Relaxed structures from a DFT study of CHNCH2CH2N adsorbed on Al/Ni-terminated NiAl(110)

They can include metastable forms and reference structures, such as a clean host or a free molecule. Learned potentials proposed many of the starting structures, and made any amorphous part.

A slab (Al32C3H5N2Ni32), relaxed in rev-vdW-DF2 with the first 32 atoms held:
74
Lattice="9.9787 0 0 -3.3262 9.408 0 0 0 22.5" pbc="T T F"
Ni 0 0 6
Al 2.495 0 6
Ni 4.989 0 6
Al 7.484 0 6
Al -0.832 2.352 6
Ni 1.663 2.352 6
Al 4.158 2.352 6
Ni 6.652 2.352 6
Ni -1.663 4.704 6
Al 0.832 4.704 6
Ni 3.326 4.704 6
Al 5.821 4.704 6
Al -2.495 7.056 6
Ni 0 7.056 6
Al 2.495 7.056 6
Ni 4.989 7.056 6
Al 0.832 1.176 8.037
Ni 3.326 1.176 8.037
Al 5.821 1.176 8.037
Ni 8.316 1.176 8.037
Ni 0 3.528 8.037
Al 2.495 3.528 8.037
Ni 4.989 3.528 8.037
Al 7.484 3.528 8.037
Al -0.832 5.88 8.037
Ni 1.663 5.88 8.037
Al 4.158 5.88 8.037
Ni 6.653 5.88 8.037
Ni -1.663 8.232 8.037
Al 0.832 8.232 8.037
Ni 3.326 8.232 8.037
Al 5.821 8.232 8.037
Al 7.474 0.005 10.039
Al 9.144 2.34 10.016
Ni 6.641 2.365 10.005
Al 0.83 4.706 10.044
Al 5.813 4.706 10.013
Ni 8.304 4.689 10.013
Al 7.475 7.046 10.035
Al 2.497 7.075 10.024
Ni 5.008 7.073 10.049
Al 2.485 0.018 10.117
Ni 4.965 0.039 10.068
Al 4.137 2.362 10.068
Ni 3.321 4.701 10.059
Ni -0.024 7.069 10.055
Ni 6.646 9.406 10.054
Ni 1.65 2.329 10.165
Ni 8.284 1.22 11.917
Ni -0.03 3.485 11.921
Ni 5.06 3.568 11.94
Ni 6.637 5.804 11.931
Ni 1.683 5.941 11.95
Ni -1.593 8.033 11.986
Ni 3.307 8.231 11.968
Ni 3.482 1.236 12.123
Al -0.792 5.788 12.142
Al 0.853 8.226 12.121
Al 5.887 1.188 12.159
Al 7.501 3.519 12.172
Al 2.474 3.685 12.213
Al 4.169 5.898 12.166
Al 5.724 8.202 12.219
Al 0.777 1.127 12.324
N -2.839 8.84 13.241
N 2.123 1.37 13.73
C 2.93 2.457 13.718
H 3.617 2.583 14.569
C -2.484 8.928 14.655
H -0.299 9.148 14.746
C 2.122 0.367 14.813
H -2.336 7.931 15.105
H 0.014 0.011 15.202
H 2.134 0.885 15.785

A slab (Al32C3H5N2Ni32), relaxed in rev-vdW-DF2 with the first 32 atoms held:
74
Lattice="9.9787 0 0 -3.3262 9.408 0 0 0 22.5" pbc="T T F"
Ni 0 0 6
Al 2.495 0 6
Ni 4.989 0 6
Al 7.484 0 6
Al -0.832 2.352 6
Ni 1.663 2.352 6
Al 4.158 2.352 6
Ni 6.652 2.352 6
Ni -1.663 4.704 6
Al 0.832 4.704 6
Ni 3.326 4.704 6
Al 5.821 4.704 6
Al -2.495 7.056 6
Ni 0 7.056 6
Al 2.495 7.056 6
Ni 4.989 7.056 6
Al 0.832 1.176 8.037
Ni 3.326 1.176 8.037
Al 5.821 1.176 8.037
Ni 8.316 1.176 8.037
Ni 0 3.528 8.037
Al 2.495 3.528 8.037
Ni 4.989 3.528 8.037
Al 7.484 3.528 8.037
Al -0.832 5.88 8.037
Ni 1.663 5.88 8.037
Al 4.158 5.88 8.037
Ni 6.653 5.88 8.037
Ni -1.663 8.232 8.037
Al 0.832 8.232 8.037
Ni 3.326 8.232 8.037
Al 5.821 8.232 8.037
Al 4.175 2.393 10.006
Ni 6.674 2.351 10.008
Ni 3.314 4.75 10.013
Al 5.823 4.706 10.033
Al 7.462 7.031 10.031
Al 2.479 7.075 10.034
Ni 4.961 7.056 10.021
Al -0.82 9.395 10.042
Al 4.141 9.395 10.043
Ni 0.015 0.009 10.105
Ni 4.96 0.007 10.079
Ni 1.655 2.317 10.124
Al -0.806 2.354 10.088
Ni -1.631 4.669 10.062
Al 0.827 4.698 10.083
Ni -0.008 7.083 10.084
Ni 8.28 1.115 11.938
Ni 3.48 1.418 11.995
Ni 4.996 3.578 11.973
Ni 6.601 5.839 11.981
Ni 1.647 5.984 11.982
Ni 3.246 8.235 11.995
Al 1.037 0.969 12.142
Al 7.447 3.517 12.147
Ni -0.067 3.573 12.149
Al 2.494 3.633 12.102
Ni -1.859 7.97 12.084
Al 5.873 1.217 12.165
Al -0.854 5.83 12.165
Al 4.126 5.898 12.183
Al 5.723 8.178 12.161
Al 0.75 8.298 12.215
N -0.7 9.311 13.055
N 0.737 1.611 13.895
C 0.263 2.83 13.875
C 2.554 0.121 14.526
H 3.389 0.782 14.817
H 0.136 3.339 14.851
C 1.218 0.773 14.98
H -0.652 8.572 15.063
H -2.86 9.389 15.15
H 1.347 1.341 15.916

A slab (Al32C3H5N2Ni32), relaxed in rev-vdW-DF2 with the first 32 atoms held:
74
Lattice="9.9787 0 0 -3.3262 9.408 0 0 0 22.5" pbc="T T F"
Ni 0 0 6
Al 2.495 0 6
Ni 4.989 0 6
Al 7.484 0 6
Al -0.832 2.352 6
Ni 1.663 2.352 6
Al 4.158 2.352 6
Ni 6.652 2.352 6
Ni -1.663 4.704 6
Al 0.832 4.704 6
Ni 3.326 4.704 6
Al 5.821 4.704 6
Al -2.495 7.056 6
Ni 0 7.056 6
Al 2.495 7.056 6
Ni 4.989 7.056 6
Al 0.832 1.176 8.037
Ni 3.326 1.176 8.037
Al 5.821 1.176 8.037
Ni 8.316 1.176 8.037
Ni 0 3.528 8.037
Al 2.495 3.528 8.037
Ni 4.989 3.528 8.037
Al 7.484 3.528 8.037
Al -0.832 5.88 8.037
Ni 1.663 5.88 8.037
Al 4.158 5.88 8.037
Ni 6.653 5.88 8.037
Ni -1.663 8.232 8.037
Al 0.832 8.232 8.037
Ni 3.326 8.232 8.037
Al 5.821 8.232 8.037
Al 2.478 0.022 10.028
Al 4.149 2.36 10.048
Al 0.833 4.725 10.048
Ni 3.349 4.714 10.019
Al 5.823 4.708 10.039
Al 2.485 7.053 10.016
Al 7.469 7.071 10.046
Ni 1.623 9.401 10.012
Al 4.119 9.37 10.001
Ni 6.673 2.348 10.072
Al -0.828 2.393 10.088
Ni 1.619 2.38 10.104
Ni -1.668 4.734 10.133
Ni -0.003 7.044 10.053
Ni 4.976 7.073 10.054
Ni 6.64 9.405 10.051
Ni 8.118 1.145 11.848
Ni 1.719 5.926 11.948
Ni 3.258 8.18 11.94
Ni -1.639 8.26 11.913
Ni 3.297 1.182 11.973
Ni 4.994 3.559 11.977
Ni 6.604 5.898 11.952
Al 5.731 1.173 12.132
Ni 0.194 3.632 12.065
Al 0.824 1.169 12.193
Al 2.575 3.555 12.163
Al 4.162 5.903 12.2
Al -0.89 6.003 12.241
Al 0.817 8.254 12.176
Al 7.431 3.527 12.252
Al 5.826 8.26 12.276
N 9.34 0.527 13.24
N -1.16 3.473 13.665
C -0.476 4.67 13.667
C 8.862 1.032 14.529
H 0.222 4.811 14.508
H 7.782 0.827 14.632
C -0.839 2.527 14.764
H 0.232 2.663 14.998
H 9.365 0.5 15.362
H 8.562 2.84 15.652

A slab (Al32C3H5N2Ni32), relaxed in rev-vdW-DF2 with the first 32 atoms held:
74
Lattice="9.9787 0 0 -3.3262 9.408 0 0 0 22.5" pbc="T T F"
Ni 0 0 6
Al 2.495 0 6
Ni 4.989 0 6
Al 7.484 0 6
Al -0.832 2.352 6
Ni 1.663 2.352 6
Al 4.158 2.352 6
Ni 6.652 2.352 6
Ni -1.663 4.704 6
Al 0.832 4.704 6
Ni 3.326 4.704 6
Al 5.821 4.704 6
Al -2.495 7.056 6
Ni 0 7.056 6
Al 2.495 7.056 6
Ni 4.989 7.056 6
Al 0.832 1.176 8.037
Ni 3.326 1.176 8.037
Al 5.821 1.176 8.037
Ni 8.316 1.176 8.037
Ni 0 3.528 8.037
Al 2.495 3.528 8.037
Ni 4.989 3.528 8.037
Al 7.484 3.528 8.037
Al -0.832 5.88 8.037
Ni 1.663 5.88 8.037
Al 4.158 5.88 8.037
Ni 6.653 5.88 8.037
Ni -1.663 8.232 8.037
Al 0.832 8.232 8.037
Ni 3.326 8.232 8.037
Al 5.821 8.232 8.037
Ni 9.965 0.017 10.024
Al 4.139 2.301 10.024
Ni 1.651 2.351 10.041
Al 9.138 2.369 10.012
Al 2.51 7.038 10.024
Al -2.481 7.074 10.045
Ni 0.029 7.054 10.023
Al -0.829 9.401 10.038
Ni 5.012 0.002 10.101
Ni 6.615 2.357 10.139
Al 0.841 4.719 10.057
Ni 3.381 4.674 10.101
Al 5.837 4.699 10.057
Ni 8.308 4.714 10.065
Ni 4.997 7.016 10.085
Al 4.167 9.39 10.068
Ni 8.353 1.257 11.948
Ni -0.069 3.546 11.973
Ni 1.747 5.913 12.002
Ni 3.35 8.101 11.997
Ni -1.654 8.264 11.976
Ni 3.195 1.176 12.053
Ni 4.753 3.291 12.086
Al 2.348 3.562 12.117
Al 7.445 3.63 12.124
Ni 6.817 6.155 12.122
Al 5.972 1.009 12.243
Al 0.785 1.194 12.165
Al 4.307 5.785 12.196
Al -0.738 5.931 12.17
Al 0.834 8.233 12.155
Al 5.816 8.332 12.188
N 5.946 4.604 13.024
C 3.88 2.06 13.603
N 5.238 2.023 13.728
H 3.358 2.516 14.467
C 5.805 4.343 14.479
H 6.986 2.522 14.752
C 5.925 2.825 14.764
H 4.825 4.708 14.839
H 6.581 4.88 15.053
H 5.508 2.584 15.756

A slab (Al32C3H5N2Ni32), relaxed in rev-vdW-DF2 with the first 32 atoms held:
74
Lattice="9.9787 0 0 -3.3262 9.408 0 0 0 22.5" pbc="T T F"
Ni 0 0 6
Al 2.495 0 6
Ni 4.989 0 6
Al 7.484 0 6
Al -0.832 2.352 6
Ni 1.663 2.352 6
Al 4.158 2.352 6
Ni 6.652 2.352 6
Ni -1.663 4.704 6
Al 0.832 4.704 6
Ni 3.326 4.704 6
Al 5.821 4.704 6
Al -2.495 7.056 6
Ni 0 7.056 6
Al 2.495 7.056 6
Ni 4.989 7.056 6
Al 0.832 1.176 8.037
Ni 3.326 1.176 8.037
Al 5.821 1.176 8.037
Ni 8.316 1.176 8.037
Ni 0 3.528 8.037
Al 2.495 3.528 8.037
Ni 4.989 3.528 8.037
Al 7.484 3.528 8.037
Al -0.832 5.88 8.037
Ni 1.663 5.88 8.037
Al 4.158 5.88 8.037
Ni 6.653 5.88 8.037
Ni -1.663 8.232 8.037
Al 0.832 8.232 8.037
Ni 3.326 8.232 8.037
Al 5.821 8.232 8.037
Al 7.511 0.017 10.015
Ni 1.658 2.341 10.038
Ni 6.651 2.353 10.015
Al 9.135 2.352 10.035
Al 0.822 4.686 10.022
Ni 3.311 4.688 10.023
Al 5.807 4.692 10.041
Al 2.515 7.044 10.03
Ni 5.002 7.056 10.043
Al 2.528 0.012 10.075
Al 4.147 2.331 10.075
Ni 8.302 4.736 10.094
Al -2.484 7.046 10.112
Ni -0.004 7.07 10.116
Ni -3.271 9.38 10.069
Ni 1.68 9.384 10.06
Ni 1.679 5.814 11.921
Ni 3.414 8.273 11.93
Ni 8.294 1.19 11.982
Ni -0.033 3.518 11.968
Ni 4.969 3.525 11.974
Al 5.84 1.2 12.124
Al 0.755 1.256 12.133
Ni 3.299 1.262 12.139
Ni 6.451 5.836 12.076
Al 5.821 8.255 12.11
Ni -1.648 8.409 12.107
Al 2.47 3.532 12.178
Al 7.449 3.528 12.156
Al -0.746 5.809 12.173
Al 4.08 5.872 12.162
Al 1.04 8.143 12.151
N -0.116 9.1 13.23
C 7.144 6.936 13.513
N -1.484 6.821 13.637
H 6.658 7.353 14.42
C -0.505 8.873 14.61
C -0.772 7.363 14.809
H 1.911 0.039 14.865
H 0.186 6.824 14.886
H 0.289 9.201 15.308
H -1.359 7.175 15.722
